Relaxed surfaces of Hf3N (R-3c)

Miller indices refer to the conventional cell with roughly a = 5.6 Å, c = 15.5 Å. A slab's termination, or an adsorbate's site, needn't be the most stable one. Unless it was free, the lattice is the bulk crystal's, which may come from another functional.

A (11-23) slab (60 Hf and 20 N atoms), relaxed in r2SCAN:
80
Lattice="6.0928 0 0 -1.017 18.5834 0 0 0 27.2485" pbc="T T F"
N -0.683 16.808 8.343
N 3.568 0.768 8.521
Hf 3.52 17.398 8.536
Hf 0.338 4.913 8.64
Hf 1.139 8.048 8.644
N 0.041 9.929 8.592
Hf 2.891 14.087 8.63
Hf 5.445 1.893 8.686
Hf 1.947 11.079 8.651
Hf -0.124 14.949 8.932
Hf 2.401 2.611 9.005
Hf 3.324 5.742 9.016
Hf 4.182 8.901 9.001
Hf 4.987 11.79 8.985
Hf 0.617 18.271 8.953
N 0.505 3.211 9.988
N 3.087 12.439 9.954
Hf 3.799 0.563 10.949
Hf 1.149 13.03 10.93
Hf 1.977 16.084 10.946
Hf 4.679 3.782 10.968
Hf 5.475 6.82 11.043
Hf 0.26 9.825 10.979
N 0.023 15.004 11.096
N 3.555 5.701 11.194
Hf 1.644 4.557 11.343
Hf 4.215 13.816 11.308
Hf 0.751 1.523 11.416
Hf 2.394 7.593 11.425
Hf 3.305 10.773 11.407
Hf 4.941 16.885 11.372
N 3.056 17.467 12.38
N 0.493 8.171 12.457
Hf 0.251 14.863 13.347
Hf 1.129 18.047 13.348
Hf 3.786 5.568 13.419
Hf 4.667 8.76 13.409
Hf 2.931 2.52 13.492
Hf -0.624 11.819 13.461
N 1.017 1.386 13.624
N 3.555 10.678 13.624
Hf 5.195 0.253 13.757
Hf 1.641 9.537 13.788
Hf 2.443 12.596 13.839
Hf 3.324 15.789 13.829
Hf -0.112 3.309 13.901
Hf 0.766 6.494 13.901
N 0.524 13.185 14.792
N 4.054 3.889 14.869
Hf 1.284 1.249 15.832
Hf 3.805 10.583 15.841
Hf 4.715 13.763 15.824
Hf 2.169 4.471 15.876
Hf 2.895 7.54 15.94
Hf -0.627 16.799 15.905
N 3.555 15.655 16.055
N 0.994 6.352 16.153
Hf 1.635 14.536 16.205
Hf 4.327 2.21 16.299
Hf 5.133 5.272 16.302
Hf -0.132 8.326 16.318
Hf 0.757 11.531 16.269
Hf 2.431 17.574 16.281
N 4.023 8.917 17.294
N 0.512 18.145 17.261
Hf 5.726 0.162 18.244
Hf 2.927 12.455 18.248
Hf 3.786 15.615 18.233
Hf 0.4 3.085 18.295
Hf 1.141 6.407 18.317
Hf 2.123 9.566 18.263
Hf 2.682 0.88 18.563
Hf 4.219 7.27 18.619
Hf 5.163 10.277 18.597
Hf -0.122 13.308 18.604
Hf 0.679 16.443 18.609
N 4.559 2.005 18.728
Hf 3.59 3.958 18.713
N 0.976 11.427 18.656
N 1.7 4.549 18.906

A (11-23) slab (30 Hf and 10 N atoms), relaxed in r2SCAN with the first 16 atoms held:
40
Lattice="6.0928 0 0 2.5379 9.2917 0 0 0 26.2566" pbc="T T F"
Hf 3.809 0.565 10.942
Hf 4.685 3.771 10.942
Hf 5.471 6.826 11.028
N 3.555 5.686 11.175
Hf 1.639 4.545 11.321
Hf 0.763 1.514 11.407
Hf 2.425 7.6 11.407
N 6.601 8.182 12.399
Hf 3.809 5.558 13.391
Hf 4.685 8.764 13.391
Hf 2.933 2.527 13.478
N 1.017 1.386 13.624
Hf 5.193 0.246 13.771
Hf 5.98 3.301 13.857
Hf 6.856 6.507 13.857
N 4.063 3.883 14.849
N 2.859 7.506 8.285
N 3.567 0.736 8.52
Hf 7.07 8.081 8.55
Hf 6.408 4.836 8.637
Hf 5.449 1.867 8.669
Hf 2.407 2.568 8.968
Hf 3.411 5.678 8.967
Hf 4.167 8.938 8.954
N 6.608 3.187 9.972
Hf 1.272 1.265 15.84
Hf 2.16 4.466 15.855
Hf 2.905 7.517 15.937
N 7.093 6.366 16.09
Hf 5.175 5.244 16.246
Hf 4.312 2.221 16.286
Hf 5.959 8.29 16.321
N 4.031 8.879 17.299
Hf 5.684 0.222 18.248
Hf 6.477 3.124 18.255
Hf 7.322 6.309 18.265
Hf 2.623 0.947 18.596
Hf 3.433 3.988 18.635
Hf 4.195 7.166 18.633
N 4.525 2.099 18.669

A (01-12) slab (36 Hf and 12 N atoms), relaxed in r2SCAN:
48
Lattice="6.0928 0 0 0 11.1222 0 0 0 27.2793" pbc="T T F"
Hf 3.915 3.837 7.745
Hf 0.875 4.531 7.755
Hf 2.911 1.089 8.943
Hf 5.974 1.85 8.951
Hf 2.932 6.492 8.992
Hf 5.961 7.267 8.987
N 1.077 0.011 9.356
N 4.122 8.335 9.393
N 4.09 2.798 9.602
N 1.048 5.552 9.632
Hf 2.206 9.308 10.011
Hf 5.254 10.162 10.033
Hf 2.175 3.735 10.304
Hf 5.224 4.604 10.288
Hf 1.256 0.858 11.558
Hf 4.344 1.867 11.607
Hf 4.294 7.472 11.61
Hf 1.292 6.475 11.657
Hf 0.372 9.28 12.928
Hf 3.424 10.157 12.95
Hf 0.4 3.753 13.072
Hf 3.439 4.618 13.051
N 4.572 2.781 13.64
N 4.572 8.342 13.64
N 1.521 11.094 13.581
N 1.53 5.59 13.698
Hf 5.704 0.943 14.228
Hf 2.651 1.808 14.208
Hf 5.72 6.526 14.329
Hf 2.679 7.403 14.351
Hf 1.759 10.208 15.622
Hf 4.8 3.695 15.673
Hf 1.795 4.703 15.722
Hf 4.85 9.212 15.669
Hf 3.92 0.957 16.991
Hf 0.876 1.826 16.976
Hf 3.89 6.522 17.246
Hf 0.845 7.376 17.268
N 2.003 0.009 17.648
N 5.053 2.763 17.677
N 1.975 5.55 17.924
N 5.022 8.349 17.887
Hf 3.17 3.711 18.329
Hf 0.14 4.472 18.336
Hf 3.183 9.417 18.292
Hf 0.119 10.191 18.288
Hf 2.176 1.03 19.524
Hf 5.229 1.724 19.534

A (0001) slab (36 Hf and 12 N atoms), relaxed in r2SCAN:
48
Lattice="5.5611 0 0 0 9.6321 0 0 0 30.5346" pbc="T T F"
N 0.025 9.626 7.846
Hf 0.979 1.569 8.697
Hf 0.86 8.004 8.731
Hf 3.786 0.054 8.779
Hf 0.873 4.877 8.836
Hf 3.73 3.176 8.906
Hf 3.739 6.416 8.915
N 2.766 1.593 10.094
N 5.559 6.432 10.119
Hf 1.801 3.161 11.343
Hf 1.921 0.002 11.361
Hf 4.602 1.663 11.385
Hf 4.69 4.806 11.384
Hf 1.825 6.477 11.355
Hf 4.603 7.976 11.387
N 0 3.216 12.677
N 2.781 8.021 12.677
Hf 0.867 1.601 13.972
Hf 3.744 3.269 13.991
Hf 0.963 4.755 13.981
Hf 3.64 6.427 13.989
Hf 0.959 8.087 13.971
Hf 3.736 9.573 13.981
N 0 0 15.267
N 2.781 4.816 15.267
Hf 1.921 3.205 16.545
Hf 1.817 6.363 16.544
Hf 1.825 0.059 16.554
Hf 4.602 1.545 16.563
Hf 4.598 4.877 16.553
Hf 4.695 8.031 16.562
N 2.78 1.611 17.857
N 0 6.416 17.857
Hf 0.958 1.656 19.148
Hf 0.959 7.969 19.149
Hf 3.736 3.155 19.18
Hf 0.871 4.826 19.151
Hf 3.76 6.472 19.191
Hf 3.64 9.63 19.174
N 0.002 3.2 20.416
N 2.795 8.039 20.44
Hf 1.822 3.216 21.62
Hf 1.831 6.456 21.629
Hf 4.689 4.755 21.699
Hf 4.701 1.628 21.804
Hf 4.583 8.063 21.837
Hf 1.775 9.578 21.755
N 5.536 0.006 22.689

A (10-10) slab (42 Hf and 14 N atoms), relaxed in r2SCAN:
56
Lattice="5.5611 0 0 0 15.5346 0 0 0 24.7452" pbc="T T F"
Hf 1.149 3.802 7.599
Hf 4.412 11.569 7.599
Hf 4.411 1.299 7.667
N 2.823 2.666 7.738
Hf 4.535 6.548 7.67
Hf 1.15 9.067 7.667
N 2.738 10.433 7.738
Hf 1.027 14.315 7.67
Hf 1.784 1.264 9.128
N 0.062 7.756 9.052
Hf 3.777 9.032 9.128
N 5.499 15.523 9.052
Hf 3.783 3.96 9.161
Hf 1.894 6.43 9.203
Hf 1.778 11.727 9.161
Hf 3.667 14.198 9.203
Hf 4.636 6.483 10.705
Hf 0.925 14.25 10.705
Hf 4.688 1.291 10.754
N 2.841 5.191 10.796
Hf 0.873 9.058 10.754
N 2.72 12.958 10.796
Hf 1.031 3.894 10.857
Hf 4.53 11.661 10.857
Hf 3.774 3.889 12.337
Hf 1.788 11.657 12.337
Hf 1.788 1.289 12.408
N 0 2.589 12.373
Hf 1.939 6.473 12.373
Hf 3.774 9.056 12.408
N 0 10.356 12.373
Hf 3.622 14.24 12.373
Hf 4.53 1.284 13.888
N 2.841 7.755 13.949
Hf 1.031 9.052 13.888
N 2.72 15.522 13.949
Hf 0.873 3.887 13.991
Hf 4.636 6.463 14.04
Hf 4.688 11.654 13.991
Hf 0.925 14.23 14.04
Hf 1.894 6.515 15.542
Hf 3.667 14.282 15.542
Hf 1.778 1.218 15.584
Hf 3.777 3.914 15.617
Hf 3.783 8.985 15.584
Hf 1.784 11.681 15.617
N 0.062 5.19 15.693
N 5.499 12.957 15.693
N 2.738 2.512 17.007
N 2.823 10.279 17.007
Hf 4.412 1.377 17.147
Hf 1.15 3.879 17.078
Hf 4.535 6.397 17.075
Hf 1.149 9.144 17.147
Hf 4.411 11.646 17.078
Hf 1.027 14.165 17.075
